Relaxed structures from a DFT study of benzotriazole adsorbed on bare RuO2(110)

They can include metastable forms and reference structures, such as a clean host or a free molecule. Learned potentials proposed many of the starting structures, and made any amorphous part.

A slab (C6H5N3O72Ru36, net moment 7.9 μB), relaxed in vdW-DF2 with the first 36 atoms held:
122
Lattice="11.6063 0 0 -4.2956 10.7821 0 0 0 30.942" pbc="T T F"
O 0 0 5.157
O 8.956 1.797 5.157
O 6.306 3.593 5.157
O 3.655 5.391 5.157
O 1.006 7.188 5.157
O -1.644 8.985 5.157
O 2.441 0.748 6.425
Ru 4.477 0.898 6.425
Ru 10.28 0.898 6.425
O 6.514 1.049 6.425
O -0.208 2.545 6.425
Ru 1.828 2.695 6.425
Ru 7.63 2.695 6.425
O 3.865 2.846 6.425
O 8.747 4.342 6.425
Ru -0.822 4.493 6.425
Ru 4.981 4.493 6.425
O 1.214 4.642 6.425
O 6.097 6.139 6.425
Ru 2.331 6.29 6.425
Ru 8.134 6.29 6.425
O -1.436 6.44 6.425
O 3.447 7.936 6.425
Ru -0.32 8.086 6.425
Ru 5.483 8.086 6.425
O 7.519 8.237 6.425
O 0.797 9.732 6.425
Ru -2.969 9.883 6.425
Ru 2.833 9.883 6.425
O 4.869 10.034 6.425
O 0 0 7.691
O 8.956 1.797 7.691
O 6.306 3.593 7.691
O 3.655 5.391 7.691
O 1.006 7.188 7.691
O -1.644 8.985 7.691
O 4.474 0.901 8.376
O 1.832 2.693 8.376
O -0.824 4.495 8.369
O 8.134 6.291 8.369
O 5.485 8.087 8.369
O 2.837 9.883 8.368
Ru 5.801 0.001 9.623
Ru 3.153 1.799 9.632
Ru 0.506 3.59 9.624
Ru -2.148 5.392 9.618
Ru 6.809 7.188 9.626
Ru 4.16 8.985 9.619
Ru 11.603 0.001 9.698
O 2.033 0.145 9.679
O 6.924 1.649 9.669
Ru 8.957 1.797 9.698
O -0.618 1.944 9.667
O 4.274 3.451 9.679
Ru 6.312 3.594 9.694
O 8.344 3.74 9.664
O 1.621 5.245 9.669
Ru 3.654 5.396 9.694
O 5.689 5.536 9.673
O -1.027 7.04 9.669
Ru 1.006 7.188 9.698
O 3.038 7.338 9.664
O 7.929 8.841 9.678
Ru -1.642 8.982 9.698
O 0.391 9.13 9.667
O 5.275 10.636 9.669
O 4.509 0.869 10.893
O 1.788 2.712 10.894
O -0.815 4.487 10.888
O 8.135 6.289 10.89
O 5.483 8.086 10.89
O 2.827 9.888 10.888
O 8.96 1.8 11.683
O 6.349 3.605 11.669
O 3.651 5.436 11.667
O 1.007 7.192 11.683
O -1.638 8.958 11.675
O 7.283 10.779 11.675
O 3.883 2.879 12.707
O 2.43 0.732 12.802
Ru 4.436 0.932 12.848
Ru -0.805 4.482 12.81
Ru 8.143 6.287 12.808
Ru 5.479 8.094 12.809
Ru 2.817 9.896 12.81
Ru 1.874 2.669 12.858
Ru 10.28 0.909 13.05
O 6.487 1.027 13.011
O -0.179 2.571 13.018
Ru 7.637 2.692 13.049
O 8.782 4.362 12.991
Ru 4.991 4.506 12.956
O 1.204 4.608 13.006
O 6.116 6.163 12.967
Ru 2.324 6.293 13.046
O -1.438 6.403 12.987
O 3.453 7.977 12.989
O 7.505 8.215 12.968
O 0.811 9.769 13.016
Ru -2.974 9.877 12.982
O 4.836 10.018 12.985
Ru -0.31 8.088 13.052
O 0.001 0.006 14.132
O 6.291 3.573 14.142
O 3.653 5.381 14.124
O -1.637 8.989 14.138
O 8.948 1.795 14.202
O 1.005 7.181 14.203
N 3.784 1.583 14.947
N 2.681 2.337 14.967
H 0.896 4.316 16.017
N 4.482 1.817 16.085
C 2.677 3.079 16.127
H 5.422 1.448 16.151
C 1.774 4.052 16.59
C 3.852 2.763 16.856
C 2.09 4.677 17.787
C 4.169 3.392 18.069
H 1.435 5.446 18.173
C 3.267 4.351 18.514
H 5.071 3.156 18.616
H 3.471 4.875 19.438

A slab (C6H5N3O72Ru36, net moment 4.1 μB), relaxed in rev-vdW-DF2 with the first 36 atoms held:
122
Lattice="11.316 0 0 -4.1882 10.5124 0 0 0 30.168" pbc="T T F"
O 0 0 5.028
O 8.732 1.752 5.028
O 6.148 3.503 5.028
O 3.564 5.256 5.028
O 0.981 7.008 5.028
O -1.603 8.76 5.028
O 2.38 0.729 6.264
Ru 4.365 0.876 6.264
Ru 10.023 0.876 6.264
O 6.351 1.023 6.264
O -0.203 2.481 6.264
Ru 1.782 2.628 6.264
Ru 7.439 2.628 6.264
O 3.768 2.775 6.264
O 8.528 4.234 6.264
Ru -0.802 4.38 6.264
Ru 4.856 4.38 6.264
O 1.184 4.526 6.264
O 5.944 5.985 6.264
Ru 2.273 6.132 6.264
Ru 7.93 6.132 6.264
O -1.4 6.279 6.264
O 3.361 7.737 6.264
Ru -0.312 7.884 6.264
Ru 5.346 7.884 6.264
O 7.331 8.031 6.264
O 0.777 9.489 6.264
Ru -2.895 9.636 6.264
Ru 2.762 9.636 6.264
O 4.747 9.783 6.264
O 0 0 7.499
O 8.732 1.752 7.499
O 6.148 3.503 7.499
O 3.564 5.256 7.499
O 0.981 7.008 7.499
O -1.603 8.76 7.499
O 4.366 0.876 8.162
O 1.787 2.629 8.161
O -0.803 4.384 8.165
O 7.933 6.133 8.164
O 5.343 7.888 8.162
O 2.766 9.636 8.162
Ru 5.66 0.001 9.384
O 1.98 0.143 9.422
O 6.751 1.614 9.43
Ru 8.734 1.749 9.443
Ru 3.074 1.752 9.378
O -0.601 1.892 9.422
O 4.166 3.365 9.423
Ru 0.485 3.51 9.38
O 8.128 3.643 9.428
O 1.585 5.119 9.431
Ru -2.094 5.257 9.384
O 5.547 5.396 9.422
O -1.001 6.872 9.432
Ru 0.984 7.012 9.449
Ru 6.645 7.006 9.381
O 2.966 7.147 9.422
O 7.733 8.622 9.431
Ru -1.603 8.766 9.448
Ru 4.056 8.759 9.381
O 0.377 8.904 9.427
O 5.151 10.369 9.425
Ru 0.002 0.001 9.456
Ru 6.145 3.504 9.454
Ru 3.567 5.256 9.451
O 4.367 0.878 10.612
O 1.77 2.632 10.609
O -0.78 4.361 10.608
O 7.898 6.141 10.608
O 5.362 7.88 10.615
O 2.759 9.632 10.613
O 11.306 0.02 11.399
O 8.729 1.714 11.365
O 6.11 3.495 11.382
O 3.581 5.254 11.386
O 1.044 7.028 11.384
O -1.595 8.818 11.379
O -1.355 6.35 12.366
Ru 4.356 0.891 12.488
Ru 1.753 2.65 12.494
O 8.499 4.18 12.45
Ru 5.392 7.868 12.501
Ru 2.777 9.625 12.492
O 2.376 0.768 12.631
O 6.335 0.985 12.626
O 3.725 2.768 12.643
Ru -0.874 4.44 12.552
Ru 8.018 6.083 12.551
O 3.417 7.747 12.647
Ru -0.271 7.906 12.624
O 0.791 9.525 12.635
O 4.751 9.743 12.641
Ru 10.001 0.906 12.701
O -0.213 2.552 12.68
Ru 7.437 2.591 12.657
Ru 4.867 4.393 12.706
O 1.134 4.514 12.67
O 6.012 6.009 12.691
Ru 2.289 6.121 12.697
O 7.363 7.983 12.655
Ru -2.907 9.646 12.661
O -0.007 0.019 13.731
O 6.153 3.477 13.747
O 0.988 7.02 13.736
O 8.713 1.745 13.835
O 3.563 5.249 13.821
O -1.571 8.791 13.981
N -1.442 4.95 14.509
N 8.767 5.767 14.51
H -1.976 8.21 14.664
N 8.614 6.418 15.641
H 0.905 3.822 15.733
C -0.874 5.084 15.734
C 0.281 4.519 16.294
C -1.677 6.008 16.453
C 0.596 4.906 17.584
C -1.349 6.384 17.766
H 1.491 4.502 18.059
C -0.208 5.822 18.311
H -1.969 7.089 18.319
H 0.089 6.088 19.326

A slab (C6H5N3O72Ru36, net moment 6.7 μB), relaxed in vdW-DF2 with the first 36 atoms held:
122
Lattice="11.6063 0 0 -4.2956 10.7821 0 0 0 30.942" pbc="T T F"
O 0 0 5.157
O 8.956 1.797 5.157
O 6.306 3.593 5.157
O 3.655 5.391 5.157
O 1.006 7.188 5.157
O -1.644 8.985 5.157
O 2.441 0.748 6.425
Ru 4.477 0.898 6.425
Ru 10.28 0.898 6.425
O 6.514 1.049 6.425
O -0.208 2.545 6.425
Ru 1.828 2.695 6.425
Ru 7.63 2.695 6.425
O 3.865 2.846 6.425
O 8.747 4.342 6.425
Ru -0.822 4.493 6.425
Ru 4.981 4.493 6.425
O 1.214 4.642 6.425
O 6.097 6.139 6.425
Ru 2.331 6.29 6.425
Ru 8.134 6.29 6.425
O -1.436 6.44 6.425
O 3.447 7.936 6.425
Ru -0.32 8.086 6.425
Ru 5.483 8.086 6.425
O 7.519 8.237 6.425
O 0.797 9.732 6.425
Ru -2.969 9.883 6.425
Ru 2.833 9.883 6.425
O 4.869 10.034 6.425
O 0 0 7.691
O 8.956 1.797 7.691
O 6.306 3.593 7.691
O 3.655 5.391 7.691
O 1.006 7.188 7.691
O -1.644 8.985 7.691
O 4.476 0.896 8.372
O 1.829 2.692 8.371
O -0.825 4.496 8.377
O 8.136 6.289 8.376
O 5.481 8.089 8.372
O 2.833 9.881 8.372
Ru 3.15 1.795 9.623
Ru 0.494 3.599 9.629
Ru -2.148 5.39 9.634
Ru 6.816 7.184 9.629
Ru 4.159 8.983 9.624
Ru 1.507 10.78 9.629
Ru 11.604 0 9.695
O 2.031 0.147 9.671
O 6.92 1.65 9.671
Ru 8.955 1.793 9.691
O -0.619 1.943 9.666
O 4.268 3.445 9.664
Ru 6.3 3.592 9.693
O 8.336 3.738 9.674
O 1.624 5.242 9.668
Ru 3.657 5.389 9.696
O 5.689 5.537 9.665
O -1.029 7.043 9.679
Ru 1.01 7.187 9.689
O 3.045 7.331 9.664
O 7.929 8.838 9.675
Ru -1.645 8.988 9.703
O 0.388 9.131 9.675
O 5.277 10.632 9.665
O 4.476 0.896 10.894
O 1.813 2.698 10.893
O -0.796 4.466 10.896
O 8.097 6.305 10.894
O 5.497 8.081 10.898
O 2.831 9.878 10.895
O 11.583 0.013 11.681
O 8.95 1.761 11.659
O 6.271 3.58 11.665
O 3.665 5.384 11.677
O 1.065 7.187 11.666
O -1.641 9.025 11.682
O -1.403 6.487 12.707
Ru 4.464 0.898 12.812
Ru 1.801 2.706 12.819
O 8.724 4.31 12.77
Ru 5.516 8.07 12.825
Ru 2.841 9.87 12.816
Ru -0.881 4.531 12.887
Ru 8.2 6.252 12.877
Ru -0.273 8.076 12.942
O 2.431 0.771 12.959
Ru 10.264 0.913 13.045
O 6.492 1.013 12.973
O -0.212 2.597 13.02
Ru 7.617 2.678 12.979
O 3.823 2.822 12.987
Ru 4.987 4.497 13.042
O 1.173 4.617 13.018
O 6.148 6.161 13.023
Ru 2.346 6.269 13.043
O 3.49 7.947 12.987
O 7.54 8.204 12.99
O 0.804 9.746 12.962
Ru -3.003 9.899 12.984
O 4.863 9.989 12.988
O 11.584 0.02 14.124
O 8.94 1.799 14.143
O 6.309 3.583 14.12
O 1.016 7.173 14.105
O 3.654 5.381 14.181
O -1.612 9.01 14.311
N -1.497 5.045 14.899
N 8.979 5.872 14.909
H -1.987 8.472 15.034
N 8.788 6.45 16.079
H 0.803 3.857 16.161
C -0.975 5.116 16.156
C 0.162 4.516 16.732
C -1.812 5.995 16.903
C 0.424 4.823 18.06
C -1.535 6.289 18.253
H 1.292 4.391 18.541
C -0.412 5.696 18.811
H -2.176 6.952 18.819
H -0.155 5.902 19.842
